Relaxed structures: Cr4Mo3

Biaxial strain was applied to Cr4Mo3 in the (001) plane. Positive strain is tensile. Indices refer to the conventional cell of the ordered crystal (C2/m). On the cubic axes of the simpler crystal in which Cr and Mo aren't told apart, (001) is of the type {411}. The atoms and the rest of the lattice relaxed, so that the only stress is the imposed one.

Cr4Mo3 (C2/m), relaxed in MS2 (VASP):
{"group": "C2/m", "cell": {"a": 8.926, "b": 4.2, "c": 4.949, "beta": 95.97}, "sites": [["Cr", "4i", 0.0699, 0.5, 0.2817], ["Cr", "4i", 0.2118, 0.5, 0.8646], ["Mo", "2a", 0, 0, 0], ["Mo", "4i", 0.147, 0, 0.5713]]}

Cr4Mo3 (C2/m), +0.75% biaxial strain in the (001) plane, relaxed in r2SCAN (VASP):
{"group": "C2/m", "cell": {"a": 9.015, "b": 4.239, "c": 4.933, "beta": 95.86}, "sites": [["Cr", "4i", 0.0707, 0.5, 0.2818], ["Cr", "4i", 0.2119, 0.5, 0.8628], ["Mo", "2a", 0, 0, 0], ["Mo", "4i", 0.1464, 0, 0.5723]]}

Cr4Mo3 (C2/m), +0.75% biaxial strain in the (001) plane, relaxed in PBEsol (GPAW):
{"group": "C2/m", "cell": {"a": 8.968, "b": 4.214, "c": 4.907, "beta": 95.9}, "sites": [["Cr", "4i", 0.0708, 0.5, 0.2823], ["Cr", "4i", 0.2123, 0.5, 0.8617], ["Mo", "2a", 0, 0, 0], ["Mo", "4i", 0.1461, 0, 0.5726]]}

Cr4Mo3 (C2/m), +1.5% biaxial strain in the (001) plane, relaxed in r2SCAN (VASP):
{"group": "C2/m", "cell": {"a": 9.082, "b": 4.271, "c": 4.901, "beta": 95.69}, "sites": [["Cr", "4i", 0.0706, 0.5, 0.2821], ["Cr", "4i", 0.2115, 0.5, 0.8626], ["Mo", "2a", 0, 0, 0], ["Mo", "4i", 0.1466, 0, 0.572]]}

Cr4Mo3 (C2/m), +1.5% biaxial strain in the (001) plane, relaxed in PBEsol (GPAW):
{"group": "C2/m", "cell": {"a": 9.034, "b": 4.246, "c": 4.876, "beta": 95.76}, "sites": [["Cr", "4i", 0.0707, 0.5, 0.2825], ["Cr", "4i", 0.2119, 0.5, 0.8614], ["Mo", "2a", 0, 0, 0], ["Mo", "4i", 0.1463, 0, 0.5724]]}

Cr4Mo3 (C2/m), +2.25% biaxial strain in the (001) plane, relaxed in r2SCAN (VASP):
{"group": "C2/m", "cell": {"a": 9.149, "b": 4.302, "c": 4.87, "beta": 95.52}, "sites": [["Cr", "4i", 0.0705, 0.5, 0.2823], ["Cr", "4i", 0.2111, 0.5, 0.8624], ["Mo", "2a", 0, 0, 0], ["Mo", "4i", 0.1469, 0, 0.5717]]}

Cr4Mo3 (C2/m), +2.25% biaxial strain in the (001) plane, relaxed in PBEsol (GPAW):
{"group": "C2/m", "cell": {"a": 9.101, "b": 4.277, "c": 4.845, "beta": 95.61}, "sites": [["Cr", "4i", 0.0706, 0.5, 0.2828], ["Cr", "4i", 0.2115, 0.5, 0.8612], ["Mo", "2a", 0, 0, 0], ["Mo", "4i", 0.1465, 0, 0.5721]]}

Cr4Mo3 (C2/m), +2.25% biaxial strain in the (001) plane, relaxed in MS2 (VASP):
{"group": "C2/m", "cell": {"a": 9.127, "b": 4.295, "c": 4.86, "beta": 95.61}, "sites": [["Cr", "4i", 0.0696, 0.5, 0.2827], ["Cr", "4i", 0.211, 0.5, 0.8637], ["Mo", "2a", 0, 0, 0], ["Mo", "4i", 0.1478, 0, 0.5705]]}

Cr4Mo3 (C2/m), +2.25% biaxial strain in the (001) plane, other dimensions held, relaxed in r2SCAN (VASP):
{"group": "C2/m", "cell": {"a": 9.149, "b": 4.302, "c": 4.966, "beta": 96.16}, "sites": [["Cr", "4i", 0.0707, 0.5, 0.2819], ["Cr", "4i", 0.2117, 0.5, 0.8618], ["Mo", "2a", 0, 0, 0], ["Mo", "4i", 0.1465, 0, 0.5726]]}

Cr4Mo3 (C2/m), +2.25% biaxial strain in the (001) plane, other dimensions held, relaxed in PBEsol (GPAW):
{"group": "C2/m", "cell": {"a": 9.101, "b": 4.277, "c": 4.94, "beta": 96.17}, "sites": [["Cr", "4i", 0.0708, 0.5, 0.2824], ["Cr", "4i", 0.2121, 0.5, 0.8608], ["Mo", "2a", 0, 0, 0], ["Mo", "4i", 0.1461, 0, 0.5729]]}
